Relaxed structures from a DFT study of an α-In2Se3-type monolayer of Ga2Se3; at +2% biaxial strain

They can include metastable forms, forms that only their symmetry keeps from distorting, and reference structures, such as a clean host or a free molecule. Many lattices were held, and may come from another functional.

A free-standing sheet (2 Ga and 3 Se atoms), relaxed in r2SCAN+rVV10:
5
Lattice="3.3356 -1.9258 0 3.3356 1.9258 0 0 0 21" pbc="T T F"
Se 5.337 0 7.553
Ga 0.89 0 8.732
Se 3.113 0 10.5
Ga 5.337 0 12.268
Se 0.89 0 13.447

A free-standing sheet (2 Ga and 3 Se atoms), relaxed in r2SCAN+rVV10:
5
Lattice="3.3356 -1.9258 0 3.3356 1.9258 0 0 0 21" pbc="T T F"
Se 0.062 0 7.396
Ga 2.287 0 8.495
Se 2.216 0.001 10.821
Ga 4.386 -0.001 12.408
Se 6.615 -0.001 13.617

A free-standing sheet (2 Ga and 3 Se atoms), relaxed in r2SCAN+rVV10:
5
Lattice="3.3356 -1.9258 0 3.3356 1.9258 0 0 0 21" pbc="T T F"
Se 6.639 0 7.349
Ga 2.19 0 8.448
Se 2.228 0 10.774
Ga 4.481 0 12.36
Se 0.029 0 13.569

A free-standing sheet (2 Ga and 3 Se atoms), relaxed in r2SCAN+rVV10:
5
Lattice="3.3356 -1.9258 0 3.3356 1.9258 0 0 0 21" pbc="T T F"
Se 2.669 0 7.391
Ga 4.892 0 8.488
Se 4.892 0 10.816
Ga 2.669 0 12.402
Se 0.445 0 13.608

A free-standing sheet (2 Ga and 3 Se atoms), relaxed in r2SCAN+rVV10:
5
Lattice="3.3356 -1.9258 0 3.3356 1.9258 0 0 0 21" pbc="T T F"
Se 2.649 -1.205 7.305
Ga 1.498 0.736 8.421
Se 2.491 0.359 10.5
Ga 5.004 -0.894 12.579
Se 3.925 1.004 13.695

A free-standing sheet (2 Ga and 3 Se atoms), relaxed in r2SCAN+rVV10 while held at one point of the path of reversal:
5
Lattice="3.3356 -1.9258 0 3.3356 1.9258 0 0 0 21" pbc="T T F"
Se 2.656 -1.208 7.307
Ga 1.503 0.728 8.424
Se 2.513 0.406 10.506
Ga 4.984 -0.915 12.586
Se 3.91 0.989 13.702

A free-standing sheet (2 Ga and 3 Se atoms), relaxed in r2SCAN:
5
Lattice="3.3507 -1.9345 0 3.3507 1.9345 0 0 0 21" pbc="T T F"
Se 5.361 0 7.553
Ga 0.894 0 8.726
Se 3.127 0 10.5
Ga 5.361 0 12.274
Se 0.894 0 13.447

A free-standing sheet (2 Ga and 3 Se atoms), relaxed in r2SCAN:
5
Lattice="3.3507 -1.9345 0 3.3507 1.9345 0 0 0 21" pbc="T T F"
Se 0.064 0 7.398
Ga 2.299 0 8.491
Se 2.228 0.001 10.821
Ga 4.402 -0.001 12.411
Se 6.642 -0.001 13.615

A free-standing sheet (2 Ga and 3 Se atoms), relaxed in r2SCAN:
5
Lattice="3.3507 -1.9345 0 3.3507 1.9345 0 0 0 21" pbc="T T F"
Se 0.005 0 7.351
Ga 2.239 0 8.444
Se 2.233 0 10.775
Ga 4.463 0 12.363
Se 6.698 0 13.567

A free-standing sheet (2 Ga and 3 Se atoms), relaxed in r2SCAN:
5
Lattice="3.3507 -1.9345 0 3.3507 1.9345 0 0 0 21" pbc="T T F"
Se 2.681 0 7.393
Ga 4.914 0 8.485
Se 4.914 0 10.816
Ga 2.681 0 12.405
Se 0.447 0 13.606

A free-standing sheet (2 Ga and 3 Se atoms), relaxed in r2SCAN:
5
Lattice="3.3507 -1.9345 0 3.3507 1.9345 0 0 0 21" pbc="T T F"
Se 2.684 -1.182 7.298
Ga 1.527 0.769 8.407
Se 2.484 0.371 10.5
Ga 5.012 -0.933 12.593
Se 3.93 0.974 13.702

A free-standing sheet (2 Ga and 3 Se atoms), relaxed in r2SCAN while held at one point of the path of reversal:
5
Lattice="3.3507 -1.9345 0 3.3507 1.9345 0 0 0 21" pbc="T T F"
Se 2.677 -1.212 7.303
Ga 1.518 0.729 8.414
Se 2.517 0.431 10.507
Ga 5.003 -0.931 12.597
Se 3.923 0.982 13.705

A free-standing sheet (2 Ga and 3 Se atoms), relaxed in PBEsol:
5
Lattice="3.331 -1.9232 0 3.331 1.9232 0 0 0 21" pbc="T T F"
Se 5.33 0 7.562
Ga 0.888 0 8.749
Se 3.109 0 10.5
Ga 5.33 0 12.251
Se 0.888 0 13.438

A free-standing sheet (2 Ga and 3 Se atoms), relaxed in PBEsol:
5
Lattice="3.331 -1.9232 0 3.331 1.9232 0 0 0 21" pbc="T T F"
Se 0 0 7.341
Ga 2.22 0 8.453
Se 2.219 0 10.79
Ga 4.442 0 12.35
Se 0.001 0 13.567

A free-standing sheet (2 Ga and 3 Se atoms), relaxed in PBEsol:
5
Lattice="3.331 -1.9232 0 3.331 1.9232 0 0 0 21" pbc="T T F"
Se 2.665 0 7.389
Ga 4.886 0 8.498
Se 4.886 0 10.836
Ga 2.665 0 12.397
Se 0.444 0 13.611

A free-standing sheet (2 Ga and 3 Se atoms), relaxed in PBEsol:
5
Lattice="3.331 -1.9232 0 3.331 1.9232 0 0 0 21" pbc="T T F"
Se 2.623 -1.222 7.316
Ga 1.47 0.716 8.444
Se 2.526 0.336 10.5
Ga 5.001 -0.862 12.556
Se 3.924 1.032 13.684

A free-standing sheet (2 Ga and 3 Se atoms), relaxed in PBEsol while held at one point of the path of reversal:
5
Lattice="3.331 -1.9232 0 3.331 1.9232 0 0 0 21" pbc="T T F"
Se 2.621 -1.243 7.322
Ga 1.467 0.686 8.451
Se 2.561 0.399 10.506
Ga 4.983 -0.87 12.56
Se 3.913 1.029 13.686

A free-standing sheet (2 Ga and 3 Se atoms), relaxed in LDA:
5
Lattice="3.2998 -1.9052 0 3.2998 1.9052 0 0 0 21" pbc="T T F"
Se 5.28 0 7.584
Ga 0.88 0 8.764
Se 3.08 0 10.5
Ga 5.28 0 12.236
Se 0.88 0 13.416

A free-standing sheet (2 Ga and 3 Se atoms), relaxed in LDA:
5
Lattice="3.2998 -1.9052 0 3.2998 1.9052 0 0 0 21" pbc="T T F"
Se 0 0 7.364
Ga 2.199 0 8.467
Se 2.2 0 10.787
Ga 4.4 0 12.336
Se 0.001 0 13.546

A free-standing sheet (2 Ga and 3 Se atoms), relaxed in LDA:
5
Lattice="3.2998 -1.9052 0 3.2998 1.9052 0 0 0 21" pbc="T T F"
Se 2.64 0 7.411
Ga 4.84 0 8.511
Se 4.84 0 10.832
Ga 2.64 0 12.381
Se 0.44 0 13.588

A free-standing sheet (2 Ga and 3 Se atoms), relaxed in LDA:
5
Lattice="3.2998 -1.9052 0 3.2998 1.9052 0 0 0 21" pbc="T T F"
Se 2.587 -1.223 7.345
Ga 1.448 0.696 8.464
Se 2.511 0.329 10.5
Ga 4.961 -0.84 12.536
Se 3.893 1.038 13.655

A free-standing sheet (2 Ga and 3 Se atoms), relaxed in LDA while held at one point of the path of reversal:
5
Lattice="3.2998 -1.9052 0 3.2998 1.9052 0 0 0 21" pbc="T T F"
Se 2.585 -1.243 7.351
Ga 1.444 0.666 8.471
Se 2.544 0.388 10.506
Ga 4.944 -0.847 12.541
Se 3.882 1.036 13.657
